Relaxed structures from a DFT study of an N vacancy near the interface of Si3N4 on Si(001)

They can include metastable forms and reference structures, such as a clean host or a free molecule. Learned potentials proposed many of the starting structures, and made any amorphous part.

A reaction's end (H19N71Si163, charge +2), relaxed in r2SCAN:
253
Lattice="11.5491 0 0 0 11.5491 0 0.5542 0.4135 28.1478" pbc="T T T"
N 6.845 3.525 0.019
N 11.388 5.016 0.072
Si 6.565 8.948 0.062
N 6.555 10.636 0.121
H 0.099 5.979 0.254
N 4.03 3.928 0.468
N 4.16 0.216 0.575
Si 9.713 0.444 0.806
Si 9.923 4.544 0.982
Si 9.711 8.449 0.989
Si 2.471 3.458 1.15
Si 5.635 3.796 1.216
Si 2.555 11.517 1.249
Si 2.813 7.73 1.324
Si 5.65 11.416 1.418
Si 5.207 7.832 1.551
Si 9.97 2.363 2.217
Si 2.122 5.67 2.339
Si 9.765 6.379 2.377
Si 5.885 5.807 2.507
Si 9.626 10.2 2.487
Si 5.995 1.921 2.578
Si 2.166 9.637 2.581
Si 2.268 1.806 2.709
Si 5.719 9.679 2.932
Si 8.039 2.17 3.72
Si 0.185 6.064 3.697
Si 0.204 2.156 3.786
Si 7.871 6.054 3.771
Si 0.1 9.892 3.764
Si 3.965 5.78 3.883
Si 7.824 9.855 3.957
Si 4.149 1.941 4.053
Si 3.843 9.742 4.221
Si 0.188 4.119 5.103
Si 7.933 4.087 5.112
Si 0.17 7.937 5.136
Si 0.169 0.235 5.186
Si 7.897 0.283 5.218
Si 7.856 7.893 5.238
Si 4.051 3.939 5.297
Si 3.955 7.708 5.316
Si 4.009 0.134 5.488
Si 9.835 4.074 6.505
Si 9.813 7.876 6.546
Si 9.815 0.199 6.588
Si 2.068 4.048 6.556
Si 6.025 4.048 6.554
Si 2.025 7.862 6.606
Si 5.937 7.854 6.596
Si 2.017 0.22 6.678
Si 6.018 0.207 6.673
Si 9.821 2.169 7.903
Si 9.823 5.964 7.922
Si 9.814 9.793 7.935
Si 2.046 2.171 7.975
Si 5.984 2.165 7.969
Si 2.064 5.949 7.951
Si 5.979 5.949 7.953
Si 2.074 9.788 7.961
Si 5.98 9.781 7.96
Si 4.016 2.176 9.28
Si 7.92 2.172 9.299
Si 11.694 2.173 9.335
Si 4.019 5.981 9.276
Si 7.904 5.968 9.298
Si 11.719 5.955 9.323
Si 4.028 9.805 9.287
Si 7.896 9.78 9.321
Si 11.723 9.776 9.334
Si 4.029 0.212 10.583
Si 7.908 0.219 10.599
Si 11.725 0.203 10.614
Si 4.014 4.091 10.663
Si 7.896 4.083 10.698
Si 11.723 4.085 10.724
Si 11.735 7.849 10.719
Si 4.032 7.881 10.677
Si 7.895 7.857 10.697
Si 2.115 0.234 11.942
Si 5.962 0.252 11.911
Si 5.932 4.101 12.023
Si 9.818 11.71 11.966
Si 2.122 4.111 12.068
Si 9.809 4.094 12.076
Si 9.806 7.844 12.075
Si 2.127 7.882 12.085
Si 5.953 7.871 12.053
Si 2.163 2.14 13.331
Si 9.83 2.094 13.279
Si 5.901 2.15 13.312
Si 2.09 9.893 13.319
Si 6.025 9.892 13.253
Si 9.823 9.802 13.356
Si 2.15 5.977 13.546
Si 5.926 5.958 13.494
Si 9.777 5.972 13.531
Si 7.873 2.029 14.534
Si 4.088 10.029 14.518
Si 11.77 2.065 14.606
Si 7.895 9.771 14.683
Si 11.733 9.847 14.724
Si 4.025 2.22 14.781
Si 7.818 5.885 14.9
Si 11.741 6.038 14.879
Si 4.067 6.031 15.008
Si 11.636 3.928 16.007
Si 4.138 8.263 15.966
Si 7.909 11.742 15.955
Si 11.698 0.239 16.071
Si 4.094 0.262 16.063
Si 7.87 3.77 16.052
Si 7.773 7.891 16.142
Si 11.842 8.017 16.221
Si 4.124 3.966 16.454
H 9.618 9.802 17.186
Si 9.739 0.724 17.347
Si 9.787 3.19 17.276
Si 9.749 8.304 17.29
Si 2.124 11.661 17.339
Si 1.909 4.073 17.414
Si 2.356 8.624 17.394
Si 6.066 11.707 17.384
Si 5.913 8.547 17.471
Si 6.206 3.24 17.65
N 6.075 10.147 18.19
H 2.093 1.26 18.332
N 2.11 10.177 18.287
N 6.279 1.572 18.45
N 2.75 7.37 18.542
N 5.644 7.382 18.737
N 9.781 4.013 18.863
H 6.4 6.713 18.852
H 11.582 7.158 18.907
H 6.807 10.095 18.913
N 6.655 4.337 18.965
N 1.339 4.467 18.988
N 4.016 5.085 19.44
Si 4.182 6.823 19.413
N 11.073 9.913 19.496
Si 9.803 11.102 19.468
Si 1.347 7.319 19.56
Si 9.788 8.657 19.597
Si 8.219 4.064 19.697
Si 11.284 4.182 19.74
Si 1.194 10.125 19.789
N 8.639 9.96 20.051
Si 6.41 1.677 20.22
Si 5.37 4.287 20.2
Si 2.498 4.895 20.303
N 7.829 2.608 20.635
N 11.931 2.797 20.615
N 1.621 8.721 20.553
N 10.267 0.679 20.665
N 5.104 2.692 20.709
Si 11.854 1.156 20.761
H 9.621 1.466 20.8
N 1.744 6.321 20.835
H 4 10.297 20.851
N 1.449 11.48 20.942
N 9.296 7.722 20.983
H 6.101 8.65 21.033
N 8.401 5.039 21.105
N 10.972 5.043 21.235
N 4.153 7.157 21.186
N 5.988 0.533 21.491
Si 2.581 7.725 21.546
H 6.514 5.794 21.605
Si 8.32 9.16 21.599
N 5.785 5.094 21.668
Si 9.605 6.137 21.699
N 3.093 4.343 21.822
N 6.597 9.174 21.753
N 3.977 10.379 21.87
Si 8.268 3.597 22.029
Si 11.232 3.527 22.065
Si 4.894 1.769 22.164
Si 4.295 5.698 22.232
Si 5.701 10.545 22.301
Si 2.675 11.435 22.319
N 3.173 1.54 22.363
N 9.776 2.825 22.417
H 11.596 8.723 22.476
Si 2.523 3.075 22.851
H 11.089 11.175 22.868
N 11.306 7.934 23.043
N 2.409 8.063 23.129
N 0.822 2.969 23.176
N 8.972 9.517 23.207
N 9.3 6.386 23.426
N 7.96 3.789 23.735
N 8.224 0.927 23.843
N 5.44 2.012 23.813
Si 9.822 8.064 23.841
N 10.908 11.452 23.827
Si 9.088 2.404 23.93
N 4.221 5.926 23.923
Si 1.1 7.399 23.94
N 2.112 10.802 23.855
N 6.051 10.802 24.001
N 1.355 5.751 24.074
H 4.455 7.896 24.248
Si 9.222 11.056 24.179
Si 6.59 0.86 24.449
N 3.078 3.504 24.381
Si 2.675 9.2 24.365
Si 8.389 5.308 24.502
H 0.607 5.255 24.559
N 4.315 8.796 24.699
Si 11.987 2.712 24.835
Si 2.825 5.183 24.753
Si 0.806 11.505 24.819
N 7.046 6.291 24.889
Si 5.501 5.623 25.032
N 10.283 2.474 25.074
Si 4.47 2.775 25.081
N 1.397 8.391 25.342
Si 5.569 9.747 25.302
N 1.298 1.461 25.53
N 10.097 8.385 25.556
N 5.234 4.123 25.793
N 8.8 10.82 25.848
N 11.953 4.062 25.878
N 9.12 4.854 26.017
N 6.579 0.997 26.184
N 11.908 10.68 26.184
N 3.924 1.709 26.314
Si 10.315 3.694 26.258
N 6.983 8.827 26.28
Si 11.665 9.005 26.294
Si 8.816 9.211 26.363
N 2.809 5.327 26.482
Si 6.77 7.066 26.455
N 4.744 10.565 26.518
N 5.194 6.503 26.572
Si 5.04 0.616 27.007
Si 2.309 1.699 26.953
H 4.064 10.013 27.024
Si 8.006 11.928 27.034
Si 4.437 5.051 27.078
Si 1.412 4.558 27.154
H 10.298 3.234 27.641
Si 8.584 5.066 27.69
N 7.805 6.572 27.684
N 9.053 1.316 27.885
N 2.054 3.169 27.932
Si 12.008 11.05 27.862
H 2.993 8.336 28.04
N 2.043 11.871 28.006
H 7.731 2.969 28.113
H 8.387 7.301 28.084
N 8.844 8.996 28.069
N 11.608 9.213 28.054

A reaction's end (H19N71Si163, charge +2), relaxed in r2SCAN:
253
Lattice="11.5491 0 0 0 11.5491 0 0.5542 0.4135 28.1478" pbc="T T T"
N 6.844 3.527 0.016
N 11.385 5.023 0.071
Si 6.565 8.95 0.063
N 6.554 10.638 0.12
H 0.097 5.984 0.261
N 4.029 3.933 0.463
N 4.159 0.22 0.573
Si 9.711 0.445 0.811
Si 9.919 4.547 0.981
Si 9.71 8.448 0.989
Si 2.472 3.465 1.15
Si 5.634 3.798 1.214
Si 2.813 7.731 1.324
Si 2.555 11.521 1.251
Si 5.648 11.418 1.417
Si 5.207 7.832 1.552
Si 9.968 2.364 2.219
Si 2.121 5.671 2.339
Si 9.762 6.379 2.378
Si 5.884 5.807 2.507
Si 9.624 10.198 2.487
Si 5.993 1.922 2.578
Si 2.166 9.639 2.581
Si 2.269 1.81 2.709
Si 5.718 9.681 2.931
Si 8.037 2.168 3.722
Si 0.184 6.062 3.696
Si 0.203 2.155 3.787
Si 7.869 6.052 3.772
Si 0.1 9.891 3.763
Si 3.964 5.778 3.882
Si 7.822 9.853 3.958
Si 4.149 1.939 4.056
Si 3.842 9.74 4.222
Si 0.188 4.119 5.103
Si 7.932 4.085 5.114
Si 0.17 7.934 5.134
Si 0.17 0.232 5.187
Si 7.897 0.279 5.221
Si 7.855 7.89 5.239
Si 4.051 3.937 5.298
Si 3.954 7.704 5.315
Si 4.01 0.13 5.49
Si 9.834 4.072 6.507
Si 9.815 7.871 6.543
Si 9.816 0.193 6.589
Si 2.067 4.044 6.556
Si 6.025 4.045 6.555
Si 5.935 7.847 6.595
Si 2.025 7.857 6.605
Si 2.017 0.215 6.68
Si 6.019 0.199 6.678
Si 9.822 2.165 7.901
Si 9.823 5.963 7.923
Si 9.817 9.784 7.935
Si 2.046 2.167 7.975
Si 5.986 2.162 7.971
Si 2.062 5.945 7.953
Si 5.977 5.944 7.956
Si 2.075 9.78 7.962
Si 5.982 9.769 7.963
Si 4.017 2.171 9.28
Si 7.924 2.168 9.299
Si 11.693 2.168 9.335
Si 11.717 5.948 9.326
Si 4.017 5.973 9.278
Si 7.903 5.967 9.3
Si 4.028 9.793 9.29
Si 7.9 9.76 9.321
Si 11.725 9.764 9.337
Si 4.029 0.204 10.577
Si 7.908 0.204 10.582
Si 11.727 0.195 10.609
Si 4.011 4.084 10.667
Si 7.902 4.083 10.696
Si 11.722 4.077 10.727
Si 7.899 7.845 10.718
Si 11.739 7.838 10.727
Si 4.031 7.87 10.683
Si 2.116 0.23 11.936
Si 5.968 0.245 11.896
Si 5.938 4.1 12.015
Si 9.812 11.697 11.95
Si 2.119 4.096 12.074
Si 9.811 4.087 12.085
Si 9.818 7.816 12.097
Si 2.13 7.857 12.097
Si 5.947 7.859 12.068
Si 2.156 2.124 13.337
Si 5.912 2.144 13.287
Si 9.814 2.073 13.263
Si 9.818 9.794 13.347
Si 2.092 9.883 13.306
Si 6.014 9.897 13.25
Si 5.925 5.94 13.509
Si 9.813 5.948 13.573
Si 2.163 5.954 13.565
Si 7.867 2.027 14.531
Si 4.075 10.044 14.523
Si 11.739 2.05 14.588
Si 4.052 2.237 14.748
Si 7.889 9.77 14.672
Si 11.738 9.841 14.707
Si 7.827 5.868 14.903
Si 11.785 5.947 14.946
Si 4.072 5.952 15.04
Si 4.187 8.231 15.907
Si 7.875 11.734 15.95
Si 4.051 0.305 16.052
Si 7.882 3.763 16.06
Si 11.736 3.833 16.077
Si 7.774 7.89 16.128
Si 11.65 11.77 16.059
Si 11.813 8.011 16.19
Si 4.075 3.892 16.496
H 9.617 9.805 17.18
Si 2.053 0.523 17.306
Si 9.704 0.734 17.335
Si 9.81 3.189 17.265
Si 9.742 8.307 17.281
Si 2.368 8.561 17.274
Si 6.026 11.719 17.381
Si 5.913 8.543 17.46
Si 6.197 3.24 17.634
Si 1.935 3.38 17.581
N 5.982 10.152 18.196
N 2.184 10.452 18.368
N 6.274 1.565 18.452
N 2.788 7.438 18.515
N 5.668 7.389 18.738
H 3.158 10.473 18.694
H 6.406 6.693 18.811
H 11.61 7.21 18.845
N 9.796 3.995 18.864
H 6.686 10.105 18.946
N 6.664 4.333 18.956
N 1.366 4.362 18.99
N 4.029 5.103 19.423
Si 4.202 6.831 19.407
N 11.085 9.937 19.442
Si 9.781 11.111 19.44
Si 1.368 7.357 19.508
Si 9.793 8.654 19.583
Si 8.233 4.058 19.687
Si 11.313 4.152 19.737
Si 1.154 10.185 19.865
N 8.646 9.944 20.029
Si 6.408 1.685 20.215
Si 5.377 4.298 20.186
Si 2.49 4.89 20.251
N 1.666 8.757 20.506
N 7.829 2.607 20.636
N 10.206 0.65 20.683
N 5.103 2.704 20.706
N 11.893 2.766 20.651
Si 11.78 1.148 20.833
H 9.553 1.435 20.811
N 1.749 6.342 20.77
H 3.985 10.274 20.892
N 9.311 7.722 20.973
H 6.098 8.653 21.037
N 1.391 11.487 21.037
N 8.407 5.04 21.096
N 10.986 5.043 21.229
N 4.152 7.174 21.176
N 5.982 0.541 21.488
Si 2.576 7.726 21.526
H 6.511 5.805 21.603
Si 8.325 9.162 21.587
N 5.782 5.104 21.659
Si 9.618 6.132 21.688
N 6.6 9.19 21.744
N 3.076 4.368 21.801
N 3.971 10.395 21.904
Si 8.264 3.603 22.027
Si 11.224 3.535 22.074
Si 4.894 1.782 22.162
Si 4.285 5.7 22.217
Si 5.704 10.558 22.308
N 3.172 1.558 22.361
N 9.768 2.833 22.427
Si 2.673 11.458 22.361
H 11.593 8.756 22.507
Si 2.516 3.098 22.837
H 11.106 11.131 22.89
N 11.302 7.943 23.035
N 2.394 8.08 23.108
N 0.819 2.985 23.185
N 8.976 9.523 23.196
N 9.304 6.388 23.418
N 7.949 3.798 23.735
N 8.222 0.935 23.846
N 5.439 2.015 23.813
Si 9.818 8.066 23.837
N 10.91 11.456 23.83
Si 9.08 2.416 23.936
N 4.218 5.936 23.912
Si 1.097 7.405 23.933
N 2.118 10.814 23.885
N 6.055 10.807 24.005
N 1.355 5.76 24.068
H 4.457 7.9 24.237
Si 9.22 11.063 24.177
N 3.08 3.515 24.369
Si 2.675 9.202 24.362
Si 6.589 0.867 24.453
Si 8.386 5.315 24.498
H 0.608 5.264 24.557
Si 2.826 5.192 24.747
N 4.314 8.798 24.691
Si 11.984 2.723 24.839
Si 0.801 11.514 24.836
N 7.044 6.301 24.883
Si 5.498 5.632 25.022
N 10.279 2.48 25.077
Si 4.466 2.782 25.076
N 1.395 8.396 25.335
Si 5.566 9.749 25.302
N 1.291 1.471 25.539
N 10.094 8.39 25.551
N 5.232 4.131 25.785
N 8.796 10.824 25.844
N 11.949 4.074 25.879
N 9.116 4.861 26.014
N 6.577 1.004 26.186
N 11.902 10.683 26.194
N 3.921 1.718 26.312
Si 10.311 3.702 26.259
N 6.98 8.832 26.279
Si 11.664 9.007 26.295
Si 8.814 9.215 26.361
N 2.807 5.332 26.477
Si 6.767 7.072 26.451
N 4.739 10.571 26.513
N 5.19 6.51 26.563
Si 5.036 0.623 27.005
Si 2.307 1.707 26.957
H 4.063 10.019 27.026
Si 8.004 11.931 27.034
Si 4.436 5.057 27.072
Si 1.41 4.567 27.154
H 10.294 3.239 27.641
Si 8.58 5.071 27.688
N 7.799 6.576 27.681
N 9.056 1.316 27.883
N 2.052 3.178 27.933
Si 12.008 11.05 27.871
H 2.994 8.335 28.039
N 2.041 11.876 28.008
H 7.733 2.972 28.112
H 8.382 7.304 28.082
N 8.844 8.998 28.067
N 11.609 9.208 28.056

A reaction's end (H19N71Si163, charge +2), relaxed in r2SCAN:
253
Lattice="11.5491 0 0 0 11.5491 0 0.5542 0.4135 28.1478" pbc="T T T"
N 6.857 3.529 0.027
N 11.401 5.019 0.09
Si 6.564 8.951 0.054
N 6.562 10.639 0.129
H 0.094 5.992 0.245
N 4.035 3.929 0.469
N 4.161 0.222 0.579
Si 9.719 0.45 0.799
Si 9.927 4.552 0.983
Si 9.717 8.459 0.98
Si 2.478 3.454 1.145
Si 5.639 3.798 1.214
Si 2.554 11.519 1.243
Si 2.816 7.729 1.324
Si 5.651 11.418 1.417
Si 5.21 7.837 1.55
Si 9.973 2.368 2.217
Si 2.127 5.669 2.341
Si 9.771 6.389 2.379
Si 5.886 5.811 2.506
Si 9.632 10.205 2.486
Si 5.999 1.922 2.578
Si 2.167 9.637 2.579
Si 2.273 1.807 2.71
Si 5.72 9.681 2.933
Si 8.043 2.171 3.719
Si 0.191 6.064 3.696
Si 0.209 2.157 3.784
Si 7.875 6.056 3.768
Si 0.103 9.892 3.762
Si 3.97 5.779 3.884
Si 7.827 9.857 3.953
Si 4.154 1.943 4.053
Si 3.843 9.744 4.219
Si 0.194 4.12 5.102
Si 7.938 4.089 5.11
Si 0.173 7.938 5.136
Si 0.174 0.235 5.183
Si 7.902 0.284 5.216
Si 7.86 7.896 5.235
Si 4.056 3.941 5.301
Si 3.958 7.708 5.315
Si 4.012 0.134 5.486
Si 9.841 4.071 6.503
Si 9.817 7.874 6.543
Si 9.82 0.196 6.583
Si 2.073 4.046 6.558
Si 6.034 4.048 6.555
Si 2.03 7.862 6.605
Si 5.941 7.855 6.591
Si 2.02 0.219 6.676
Si 6.021 0.205 6.669
Si 9.827 2.165 7.897
Si 9.829 5.962 7.917
Si 9.819 9.792 7.931
Si 2.05 2.168 7.974
Si 5.989 2.162 7.967
Si 2.067 5.95 7.951
Si 5.984 5.953 7.952
Si 2.078 9.788 7.96
Si 5.984 9.78 7.956
Si 4.021 2.172 9.278
Si 7.928 2.164 9.293
Si 11.697 2.169 9.332
Si 4.027 5.979 9.275
Si 7.914 5.967 9.297
Si 11.722 5.952 9.322
Si 4.033 9.801 9.285
Si 7.9 9.777 9.315
Si 11.727 9.772 9.332
Si 4.036 0.207 10.58
Si 7.911 0.212 10.595
Si 11.729 0.2 10.611
Si 4.018 4.087 10.661
Si 7.896 4.076 10.686
Si 11.725 4.08 10.721
Si 11.739 7.846 10.719
Si 4.038 7.879 10.675
Si 7.904 7.861 10.696
Si 2.119 0.231 11.935
Si 5.968 0.246 11.909
Si 5.939 4.09 12.018
Si 5.963 7.858 12.049
Si 9.822 11.706 11.964
Si 2.124 4.106 12.065
Si 9.805 4.092 12.064
Si 9.818 7.842 12.085
Si 2.134 7.868 12.085
Si 6.049 9.883 13.244
Si 2.167 2.134 13.325
Si 5.904 2.142 13.313
Si 9.819 2.094 13.267
Si 2.102 9.888 13.308
Si 9.825 9.808 13.366
Si 5.936 5.946 13.486
Si 9.773 5.962 13.526
Si 2.153 5.966 13.55
Si 7.873 2.024 14.54
Si 4.105 9.99 14.498
Si 11.762 2.082 14.582
Si 7.904 9.765 14.698
Si 11.766 9.833 14.737
Si 4.025 2.22 14.779
Si 7.821 5.875 14.903
Si 11.735 6.015 14.874
Si 4.083 6.001 15.001
Si 4.157 8.229 15.95
Si 4.113 0.249 16.044
Si 11.626 3.916 16.013
Si 7.903 11.741 15.966
Si 11.595 0.276 16.052
Si 7.866 3.763 16.058
Si 7.782 7.881 16.146
Si 11.827 7.989 16.218
Si 4.125 3.953 16.462
Si 2.074 11.45 17.103
H 9.629 9.803 17.157
Si 9.778 3.188 17.291
Si 9.747 8.311 17.31
Si 9.698 0.723 17.411
Si 1.907 4.056 17.413
Si 2.363 8.549 17.361
Si 6.069 11.693 17.405
Si 5.918 8.526 17.474
Si 6.206 3.229 17.659
N 2.073 10.132 18.206
N 6.076 10.128 18.191
N 6.279 1.558 18.456
N 2.76 7.327 18.521
N 5.644 7.358 18.729
H 0.64 1.023 18.845
N 9.774 4.02 18.865
H 6.409 6.702 18.865
H 11.594 7.155 18.89
H 6.784 10.079 18.938
N 6.647 4.329 18.964
N 1.336 4.481 18.971
N 4.011 5.061 19.441
Si 4.185 6.795 19.412
Si 1.356 7.306 19.548
N 11.082 9.91 19.495
Si 9.793 8.682 19.618
Si 9.829 11.133 19.577
Si 8.214 4.062 19.705
Si 11.285 4.184 19.755
Si 1.213 10.135 19.783
N 8.647 9.981 20.092
Si 6.408 1.668 20.237
Si 5.361 4.266 20.206
Si 0.429 1.158 20.337
Si 2.486 4.882 20.308
N 1.665 8.717 20.506
N 7.807 2.617 20.644
N 11.935 2.824 20.622
N 5.085 2.671 20.704
N 10.389 0.645 20.759
N 1.743 6.318 20.832
H 4.004 10.27 20.875
N 1.542 11.475 20.883
N 9.29 7.723 20.986
H 9.791 1.403 21.09
N 8.391 5.042 21.11
H 6.082 8.612 21.086
N 4.156 7.143 21.179
N 10.961 5.038 21.25
N 5.987 0.526 21.504
Si 2.587 7.726 21.537
H 6.518 5.762 21.611
Si 8.316 9.155 21.621
N 5.777 5.074 21.672
Si 9.608 6.132 21.699
N 3.088 4.339 21.827
N 6.593 9.165 21.773
N 3.981 10.369 21.892
Si 8.265 3.595 22.034
Si 11.232 3.484 22.055
Si 4.878 1.758 22.17
Si 4.289 5.685 22.233
Si 5.694 10.539 22.314
Si 2.65 11.431 22.284
N 3.165 1.538 22.378
N 9.761 2.806 22.418
H 11.589 8.791 22.543
H 11.013 11.495 22.82
Si 2.506 3.068 22.858
N 11.306 7.955 23.044
N 2.409 8.074 23.118
N 0.814 3.001 23.201
N 8.961 9.513 23.229
N 9.305 6.392 23.429
N 7.96 3.799 23.742
N 5.44 2.014 23.816
Si 9.822 8.066 23.846
N 2.106 10.811 23.849
N 10.894 11.486 23.833
N 8.22 0.929 23.855
Si 9.083 2.408 23.938
N 4.219 5.93 23.924
Si 1.102 7.409 23.934
N 6.05 10.804 24.013
N 1.359 5.764 24.075
Si 9.227 11.062 24.186
H 4.446 7.902 24.256
N 3.079 3.509 24.384
Si 2.671 9.218 24.351
Si 6.587 0.863 24.452
H 0.6 5.258 24.527
Si 8.39 5.318 24.502
N 4.307 8.801 24.706
Si 11.977 2.722 24.843
Si 2.822 5.186 24.752
Si 0.797 11.515 24.799
N 7.045 6.3 24.892
Si 5.501 5.628 25.03
N 10.271 2.497 25.087
Si 4.469 2.779 25.078
N 1.401 8.399 25.337
Si 5.561 9.751 25.306
N 1.29 1.469 25.537
N 10.098 8.384 25.564
N 5.238 4.126 25.794
N 11.95 4.072 25.893
N 8.806 10.825 25.858
N 9.12 4.88 26.024
N 6.579 1 26.191
N 11.898 10.688 26.169
N 3.925 1.715 26.317
Si 10.311 3.717 26.261
N 6.983 8.832 26.292
Si 11.667 9.011 26.282
Si 8.82 9.215 26.364
N 2.811 5.329 26.486
Si 6.768 7.07 26.457
N 4.749 10.567 26.533
N 5.193 6.507 26.575
Si 2.306 1.704 26.945
Si 5.039 0.623 27.007
H 4.044 10.026 27.017
Si 8.007 11.933 27.035
Si 4.439 5.052 27.075
Si 1.415 4.563 27.158
H 10.274 3.256 27.647
Si 8.584 5.08 27.692
N 7.792 6.579 27.699
Si 12.007 11.057 27.844
N 9.047 1.324 27.896
N 2.057 3.172 27.938
H 2.991 8.329 28.041
N 11.611 9.223 28.048
N 2.041 11.875 28.005
H 7.745 2.973 28.115
H 8.383 7.309 28.086
N 8.845 8.998 28.074
